Relaxed structures: amorphous As26Se45Te29

A learned potential made each cell by melting and quenching, and DFT then relaxed it at 0 K.

A cell of the glass, with its volume free (As26Se45Te29), relaxed in r2SCAN+rVV10:
100
Lattice="14.6141 0 0 0 14.6141 0 0 0 14.6141" pbc="T T T"
Se 12.246 0.954 0.268
Se 6.902 3.616 0.286
Se 8.169 10.578 0.442
Se 7.991 14.42 0.604
As 3.751 8.383 0.824
Se 4.442 12.335 0.773
Se 3.913 1.306 1.234
Se 13.851 9.941 1.189
Te 11.831 11.548 1.28
Se 0.568 14.197 1.466
Te 8.881 5.678 2.139
Se 4.892 6.773 2.133
As 13.704 1.362 2.161
Se 2.022 4.343 2.206
Se 1.743 8.124 2.235
As 4.907 14.072 2.384
Te 5.614 2.801 2.53
Te 6.387 10.468 2.559
As 8.063 0.469 2.901
Se 9.878 2.145 2.901
Te 12.873 5.289 3.049
Te 10.883 7.316 3.151
As 2.519 11.375 3.319
As 2.768 6.277 3.454
Se 9.377 13.095 3.493
As 13.789 9.668 3.577
Te 8.196 8.826 3.835
Se 11.693 10.848 3.758
Se 12.694 14.483 3.817
Te 1.692 2.621 4.139
Se 3.315 13.479 4.176
Te 8.015 4.217 4.409
Te 4.166 9.728 4.686
Se 0.547 11.477 4.675
As 10.877 1.075 4.85
Se 4.061 2.251 5.016
Te 14.553 6.586 4.965
As 7.754 12.38 5.185
Te 5.712 5.686 5.283
Se 11.839 3.172 5.561
Se 8.841 10.367 5.859
Se 6.653 7.847 6.428
As 0.387 4.363 6.546
Te 0.954 0.115 6.551
Se 7.141 2.175 6.692
Se 12.728 9.95 6.659
Se 1.602 8.425 6.903
Te 4.714 11.344 6.944
Se 10.067 7.481 7.029
Te 12.846 13.971 6.999
Se 8.814 13.453 7.108
Se 2.461 5.273 7.364
As 0.322 10.395 7.592
As 12.414 2.522 7.794
Te 6.335 4.22 7.877
As 3.557 3.084 8.115
Te 12.957 5.107 8.239
As 11.845 8.454 8.35
Te 4.895 0.306 8.525
Te 1.079 1.855 8.695
Se 10.306 1.976 8.817
Se 4.196 9.697 8.78
Te 6.245 8.033 8.929
As 0.845 7.318 8.973
Te 7.568 12.453 9.203
Te 9.318 6.583 9.325
Se 10.614 10.33 9.302
Se 12.498 13.505 9.473
Se 2.075 12.6 9.83
Se 14.596 9.458 9.861
Te 7.12 0.573 10.162
Se 2.78 6.926 10.341
As 11.821 1.062 10.476
Se 3.696 3.399 10.575
As 3.204 14.586 10.604
As 9.116 9.093 10.677
Te 6.24 3.434 10.773
Te 14.256 4.177 11.021
As 0.426 12.439 11.562
Te 11.98 5.726 11.768
Se 10.232 0.058 12.002
Te 8.378 11.712 11.995
As 2.263 8.383 12.183
Se 4.797 13.536 12.157
Se 0.199 0.12 12.312
Se 10.684 8.749 12.488
Te 9.171 5.238 12.585
Se 7 7.98 12.728
Se 14.593 7.751 12.776
Se 9.678 2.286 12.881
Se 0.765 3.861 13.304
As 6.551 10.301 13.34
Se 1.669 11.662 13.536
Se 3.392 6.823 13.632
As 7.421 1.618 13.693
As 3.086 13.61 13.839
As 9.068 7.612 13.908
As 13.649 13.711 14.272
As 0.402 6.015 14.404
Te 12.418 5.533 14.557

A cell of the glass, with its volume free (As26Se45Te29), relaxed in r2SCAN+rVV10:
100
Lattice="14.6817 0 0 0 14.6817 0 0 0 14.6817" pbc="T T T"
As 12.285 8.641 0.14
Se 2.019 11.426 0.243
Se 7.533 14.46 0.281
Se 2.021 1.949 0.639
Se 7.06 6.585 0.639
As 8.937 1.418 1.243
As 3.564 3.741 1.32
As 8.288 4.635 1.322
Se 10.32 7.942 1.358
Te 12.699 1.528 1.456
Se 5.548 2.451 1.735
Se 14.577 6.907 1.697
Te 10.717 14.289 1.714
As 2.996 0.218 1.996
Te 5.773 12.502 2.201
Se 12.821 11.755 2.292
Se 0.794 14.158 2.665
Se 7.531 9.101 2.969
As 5.244 8.441 3.116
As 0.155 10.716 3.164
Se 9.349 5.317 3.396
Te 4.027 10.772 3.438
Se 0.216 3.556 3.465
Te 13.422 5.631 3.575
Se 1.917 8.037 3.884
Se 7.779 12.801 3.974
Se 1.074 12.616 4.422
Se 5.966 4.195 4.682
Te 11.426 1.749 4.841
Se 3.008 1.879 4.779
Te 8.541 3.331 4.794
As 3.423 6.298 4.846
Se 10.196 10.306 4.769
As 7.799 10.588 4.883
Se 13.609 9.718 4.974
Te 10.984 13.652 5.339
Se 5.128 7.857 5.485
As 1.131 3.181 5.742
As 5.23 2.198 5.758
As 0.585 8.19 5.926
Te 5.16 13.312 5.998
Se 0.085 1.054 6.193
As 10.427 8.905 6.742
Se 8.302 7.741 6.822
Se 13.243 4.308 7.026
Se 2.497 5.825 7.012
Se 2.086 9.774 7.001
As 12.729 1.968 7.148
Te 8.466 0.876 7.232
Se 3.123 14.164 7.4
Te 12.609 13.22 7.484
Se 7.009 13.452 7.712
As 5.966 5.157 7.819
Se 4.893 3.029 8.027
Te 5.884 10.342 8.272
Te 13.246 9.028 8.357
Se 9.733 10.416 8.484
As 9.569 5.012 8.767
Te 4.067 6.66 8.971
As 7.949 8.863 8.968
Se 1.377 2.246 9.076
As 0.883 10.084 9.057
Te 14.324 4.218 9.513
Se 3.386 13.156 9.504
As 8.041 1.831 9.667
Se 7.383 5.2 9.809
Se 10.219 2.888 9.874
Te 11.727 14.175 10.027
As 4.793 0.325 10.28
Te 12.928 6.983 10.299
Se 10.338 6.663 10.376
Te 1.467 7.987 10.647
As 2.706 3.336 10.792
Te 4.822 10.279 10.806
Te 8.631 14.199 10.877
Se 11.964 11.852 11.107
Te 5.624 7.748 11.706
Se 8.193 10.823 11.894
Se 0.692 13.256 11.878
Se 6.151 13.851 11.868
Se 3.38 1.314 11.969
Se 0.872 3.868 12.253
Se 0.329 9.47 12.469
As 1.955 11.262 12.51
Se 11.235 9.164 12.664
Te 6.95 2.988 12.804
As 10.315 11.42 12.909
Te 13.076 1.205 13.419
Te 9.619 2.453 13.412
Te 2.208 6.209 13.417
Se 4.171 4.606 13.802
Te 4.088 8.457 13.905
As 8.819 7.79 14.135
As 0.054 13.931 14.067
As 5.679 1.178 14.3
Se 13.365 6.53 14.328
Te 7.647 10.189 14.329
Se 10.239 4.701 14.534
Te 13.21 11.779 14.464
Te 3.768 13.267 14.578

A cell of the glass, with its volume free (As26Se45Te29), relaxed in r2SCAN+rVV10:
100
Lattice="14.5792 0 0 0 14.5792 0 0 0 14.5792" pbc="T T T"
As 5.946 9.353 0.077
Se 1.724 13.069 0.103
Se 1.337 9.825 0.23
Se 13.456 0.594 0.469
As 8.322 13.808 0.499
Se 0.602 3.831 1.031
Se 6.375 7.235 1.129
As 1.597 7.598 1.114
As 12.444 7.166 1.174
Se 11.968 9.524 1.484
Te 4.289 2.417 1.632
Te 11.268 3.812 1.617
Se 8.852 11.667 1.559
Se 10.176 0.191 1.718
Se 5.259 10.915 1.812
Te 4.245 14.258 1.811
As 1.836 11.451 1.923
As 9.145 2.344 2.086
As 8.499 7.442 2.274
As 1.922 2.893 2.745
Se 3.839 5.636 2.944
Se 14.209 12.052 2.851
Se 7.916 5.272 3.222
As 13.632 9.723 3.236
As 7.052 11.79 3.227
Se 13.276 6.603 3.299
Se 6.405 14.144 3.307
Te 0.813 0.7 3.632
Te 12.879 1.787 4.002
Se 7.852 8.874 4.119
Se 2.141 9.067 4.204
As 2.059 4.822 4.33
As 5.459 8.404 4.328
Se 10.807 11.709 4.442
Se 9.399 2.346 4.532
As 5.416 4.628 4.707
As 9.86 4.736 4.656
Te 11.165 7.801 5.251
As 12.377 10.201 5.411
Te 3 11.006 5.41
Se 3.454 3.564 5.82
Te 13.125 3.969 5.827
Se 5.354 6.671 6.026
Se 5.39 10.186 5.995
As 8.969 11.595 6.061
Se 8.602 13.974 6.346
Te 0.644 7.582 6.367
Te 14.196 13.245 6.731
Se 5.442 0.63 6.898
Se 8.988 5.072 6.915
Te 7.131 3.226 6.979
As 3.063 0.122 7.452
Te 9.339 8.409 7.509
Se 12.21 0.004 7.563
Te 0.443 2.863 7.608
Te 12.866 6.737 7.762
As 6.737 13.364 7.788
Te 1.556 9.354 8.308
Te 10.154 10.9 8.283
Se 3.57 12.631 8.591
Te 5.18 4.285 8.812
Se 3.422 7.306 8.846
Te 14.179 11.433 8.81
Se 11.269 2.784 8.882
As 5.667 8.106 8.925
As 13.284 1.511 9.137
Se 2.429 1.457 9.299
Se 7.498 14.375 9.863
Te 14.101 5.709 10.068
As 1.858 13.143 10.296
Te 6.699 6.096 10.387
Se 10.436 6.186 10.468
Se 12.498 9.134 10.612
Te 5.486 2.06 10.945
Se 7.973 3.027 10.873
Te 5.549 9.825 10.974
Te 10.885 3.792 11.242
Te 2.32 4.606 11.349
Se 2.114 11.025 11.496
Te 8.013 8.66 11.637
Te 7.681 12.438 11.61
As 12.415 6.973 11.672
Se 13.403 13.648 11.665
Te 2.986 7.273 11.8
Se 3.315 14.237 11.978
Se 11.297 10.494 12.151
Se 14.175 2.652 12.389
Se 4.214 3.539 12.675
As 12.458 0.981 12.896
Se 9.581 13.439 13.034
As 8.345 2.318 13.152
As 3.446 12.178 13.202
Se 6.308 1.093 13.362
Te 13.069 11.812 13.412
Se 8.209 9.983 13.995
Se 7.566 4.368 14.18
As 0.845 1.803 14.283
Te 9.854 5.467 14.307
Se 3.419 6.781 14.338
Se 14.385 6.896 14.26

A cell of the glass, with its volume free (As26Se45Te29), relaxed in r2SCAN+rVV10:
100
Lattice="14.6784 0 0 0 14.6784 0 0 0 14.6784" pbc="T T T"
As 5.434 4.663 0.259
Se 1.729 4.544 0.354
Se 0.223 8.283 0.504
Se 9.536 4.023 0.597
As 9.061 11.371 0.611
Se 6.839 6.434 1.009
Se 2.948 1.392 1.232
As 11.301 2.567 1.323
Te 0.43 11.923 1.735
Se 8.355 9.369 1.79
Te 3.936 12.108 1.806
As 5.382 8.187 1.931
As 13.635 9.791 1.909
Se 6.483 12.522 1.934
Se 3.291 6.983 1.989
Te 10.53 7.673 2.113
Te 12.978 5.764 2.204
Se 10.013 0.808 2.286
Te 12.92 13.547 2.32
Te 7.573 1.853 2.518
Te 4.927 3.559 2.683
Te 3.157 14.343 3.163
Se 11.957 3.698 3.374
As 10.19 11.362 3.669
As 6.021 5.573 4.027
Se 8.388 5.157 4.187
Te 14.528 8.835 4.267
As 6.513 12.673 4.315
Te 1.898 4.427 4.406
Te 2.582 9.269 4.418
Se 12.131 12.605 4.549
Se 0.502 2.331 4.617
Se 8.845 13.149 4.581
As 7.75 8.752 4.82
Se 9.935 9.649 5.399
Se 6.168 10.504 5.356
Se 9.358 2.288 5.551
Se 0.094 5.91 5.632
Te 5.473 3.785 5.946
Te 0.541 12.5 5.955
Te 3.015 11.488 6.23
As 8.06 4.188 6.396
Te 3.003 7.096 6.7
As 0.923 2.107 6.97
Se 12.051 3.906 6.972
Te 7.455 7.501 7.249
Se 13.74 0.655 7.36
Se 12.075 11.07 7.365
Te 3.451 14.492 7.437
Te 6.224 0.051 7.536
Te 9.965 0.809 7.505
Te 14.506 4.555 7.848
Se 11.365 7.399 7.891
Te 5.003 8.417 8.037
Se 2.871 4.755 8.281
As 14.224 11.677 8.324
Se 0.355 9.422 8.374
As 12.068 2.103 8.512
Se 6.297 2.374 8.645
As 10.372 12.299 8.611
Se 9.422 4.315 9.475
Se 9.299 10.356 9.517
As 11.343 9.11 9.647
Se 2.937 0.905 9.719
As 11.293 5.813 9.739
Se 2.714 11.569 9.984
Te 7.157 5.34 10.157
Se 11.942 13.042 10.317
Te 3.496 5.784 10.532
As 1.532 9.492 10.497
As 1.188 14.145 10.622
Te 7.641 1.414 10.72
Se 14.315 1.501 10.925
Se 10.254 7.475 11.116
Se 5.477 9.734 11.25
Te 14.45 4.52 11.479
Se 6.135 14.337 11.61
As 10.191 13.788 11.763
Se 0.631 6.964 11.95
Se 3.589 3.663 11.968
Se 14.566 10.404 12.01
Se 10.857 1.375 12.224
Te 3.878 11.761 12.237
Te 7.06 3.581 12.498
Se 1.931 13.841 12.851
As 13.164 1.263 13.05
As 1.445 3.2 13.056
As 13.668 8.38 13.068
As 6.717 9.248 13.206
Se 7.587 11.49 13.387
Se 13.444 13.58 13.414
As 10.812 5.185 13.611
Te 4.378 0.576 13.846
As 11.128 13.246 14.015
Se 11.167 10.842 14.096
Se 10.446 7.48 14.239
As 3.45 6.092 14.423
Te 7.147 1.12 14.535
Se 13.091 4.938 14.458
Se 4.72 9.343 14.602

A cell of the glass, with its volume free (As26Se45Te29), relaxed in r2SCAN+rVV10:
100
Lattice="14.6068 0 0 0 14.6068 0 0 0 14.6068" pbc="T T T"
Se 12.083 14.075 0.126
Se 2.414 13.233 0.279
As 11.571 10.779 0.432
As 11.61 5.473 0.88
Te 4.681 9.885 0.936
Se 13.059 8.969 1.057
As 4.639 12.611 1.057
Te 13.957 0.638 1.413
Se 8.36 14.413 1.486
Te 8.024 6.544 1.561
Te 5.492 1.018 1.977
Se 13.432 5.185 2.42
Te 1.818 10.737 2.396
Te 11.115 1.938 2.532
Se 3.028 1.418 2.641
As 4.955 4.732 2.614
Te 8.993 9.49 2.605
Se 5.978 6.899 3.063
As 6.726 12.367 3.12
Se 2.65 5.037 3.305
As 9.701 5.484 3.389
Te 13.835 11.453 3.372
Te 8.639 3.004 3.506
Te 1.676 8.24 3.617
Se 11.025 8.424 3.801
Te 9.394 12.177 3.782
As 12.23 3.857 4.028
Te 14.169 14.124 3.995
Se 5.997 14.371 4.191
As 3.058 2.949 4.544
Se 5.626 10.684 4.496
Se 5.391 3.611 4.739
Te 14.269 2.716 5.175
Se 8.774 6.038 5.53
Te 3.985 7.753 5.579
Se 2.868 13.1 5.596
Te 14.429 8.886 5.763
As 8.316 9.234 5.862
Se 11.276 14.484 5.891
As 10.36 7.842 6.049
Se 9.478 11.318 6.231
Te 8.939 2.934 6.417
Se 0.036 6.439 6.437
As 4.799 11.852 6.441
Te 8.823 0.253 6.672
As 1.353 12.235 7.248
Te 3.54 9.718 7.43
As 12.512 12.964 7.389
Se 14.594 14.232 7.393
Se 4.69 1.49 7.529
Te 13.14 3.852 7.555
Te 6.233 6.811 7.617
Se 2.27 4.077 7.836
As 4.699 3.872 8.113
As 1.9 6.444 8.084
Se 7.455 9.068 8.101
Te 13.38 9.676 8.66
Se 2.887 12.762 9.084
Te 7.149 12.893 9.135
As 11.101 1.125 9.346
As 9.386 5.996 9.292
Se 13.324 2.154 9.404
Se 8.771 3.656 9.521
Se 4.794 6.635 9.645
Se 11.641 13.385 9.577
Se 11.786 5.936 9.695
As 4.694 0.968 9.913
Se 0.666 6.432 10.196
Te 11.467 8.471 10.174
As 0.92 8.896 10.259
Se 7.018 0.479 10.424
Se 4.808 3.323 10.459
Te 5.638 11.142 10.631
Te 1.496 11.906 11.074
Se 8.873 6.643 11.592
Se 10.626 1.227 11.713
As 10.012 3.585 11.735
Se 7.482 9.772 11.702
As 6.966 5.107 11.836
Se 3.627 8.641 11.791
Se 0.948 0.591 12.206
As 2.228 2.653 12.342
Se 14.428 9.314 12.304
As 3.591 6.303 12.473
Te 13.884 4.214 12.613
As 2.981 13.976 12.619
Se 9.247 12.9 12.772
Se 8.11 3.444 13.223
Se 4.167 1.624 13.256
Se 10.328 9.551 13.395
Se 5.855 12.861 13.609
Se 5.695 6.032 13.679
As 8.287 10.899 13.712
Se 13.043 12.193 13.686
As 7.746 14.481 13.818
Te 12.993 7.111 13.886
Te 2.362 9.632 13.853
Se 11.957 3.461 14.142
Se 1.201 3.806 14.299
Te 2.104 6.79 14.571

A cell of the glass, with its volume free (As26Se45Te29), relaxed in r2SCAN+rVV10:
100
Lattice="14.7314 0 0 0 14.7314 0 0 0 14.7314" pbc="T T T"
Te 0.801 0.569 0.146
As 5.641 5.731 0.186
Se 3.853 13.86 0.207
Te 2.037 3.055 0.259
Te 10.325 7.156 0.738
Te 8.141 8.867 0.813
As 13.922 5.593 1.024
As 0.091 10.155 1.209
As 5.12 0.651 1.671
Se 11.293 4.11 1.798
As 2.988 12.245 1.76
Se 10.15 0.794 1.883
Te 5.055 10.594 1.999
As 12.286 1.913 2.082
Te 4.335 6.906 2.131
Se 0.726 4.074 2.186
Se 7.05 14.038 2.157
Se 14.253 12.234 2.268
Se 11.213 10.083 2.568
Se 13.917 6.968 3.035
Te 8.001 5.256 3.158
Te 11.488 7.655 3.531
Te 6.849 2.751 3.568
Se 4.35 4.878 3.743
Se 4.303 0.16 3.906
As 9.25 1.688 3.926
Se 2.156 8.761 3.879
As 2.284 1.503 3.999
As 10.24 4.059 3.972
Te 12.54 11.6 4.108
As 8.447 10.992 4.216
Se 8.038 8.539 4.254
As 4.36 9.814 4.421
Se 13.718 0.732 4.986
As 2.339 5.143 5.068
Se 1.105 14.447 5.14
Se 3.186 11.755 5.232
Se 6.545 11.963 5.34
As 1.274 10.28 5.525
Se 2.755 2.899 5.928
Te 12.972 8.693 5.924
Te 13.634 4.424 6.038
Se 9.972 11.085 6.103
As 10.215 13.57 6.19
As 8.637 7.921 6.525
Se 8.459 3.605 6.618
Se 10.991 1.71 6.666
As 7.297 5.778 6.701
Se 12.215 6.37 6.862
Se 3.343 6.104 7.066
As 13.108 0.747 7.364
Se 6.536 8.663 7.467
Se 2.208 9.498 7.636
Se 12.165 13.265 7.636
As 7.348 11.967 7.657
Se 8.42 14.119 7.716
As 1.332 7.219 7.854
As 10.296 3.507 8.213
Te 0.307 3.955 8.38
Se 5.28 12.945 8.489
Te 14.028 10.261 8.68
Te 5.12 2.456 9.031
Se 7.739 5.68 9.105
Te 2.199 0.124 9.244
Te 10.359 8.027 9.342
Te 11.331 10.567 9.52
As 7.066 7.947 9.717
Se 8.899 2.491 9.888
Se 4.622 11.152 9.859
As 13.149 4.111 10.196
Se 12.538 1.753 10.31
Se 1.687 7.344 10.265
Se 3.532 3.893 10.357
Se 4.769 7.476 10.381
Te 0.033 13.72 10.489
Se 14.123 7.549 10.831
Se 0.466 11.245 10.754
As 5.658 0.707 10.982
As 5.2 5.316 11.394
Se 3.41 0.051 11.52
Te 9.167 13.419 11.452
As 10.473 1.835 11.581
Te 8.19 10.81 11.824
Se 0.168 4.055 11.867
Te 5.614 11.693 12.138
Te 10.547 7.715 12.182
Se 11.559 13.192 12.285
Te 9.019 5.459 12.585
As 13.829 6.059 12.71
Se 10.988 3.832 12.901
Se 5.542 2.112 12.959
Se 3.819 5.775 13.341
Te 13.126 9.886 13.85
Se 6.526 7.787 13.918
Te 7.892 1.843 13.96
Se 0.683 6.902 14.343
Te 12.981 1.442 14.351
Te 7.867 13.843 14.372
Te 11.348 11.849 14.472
Se 1.762 11.288 14.622
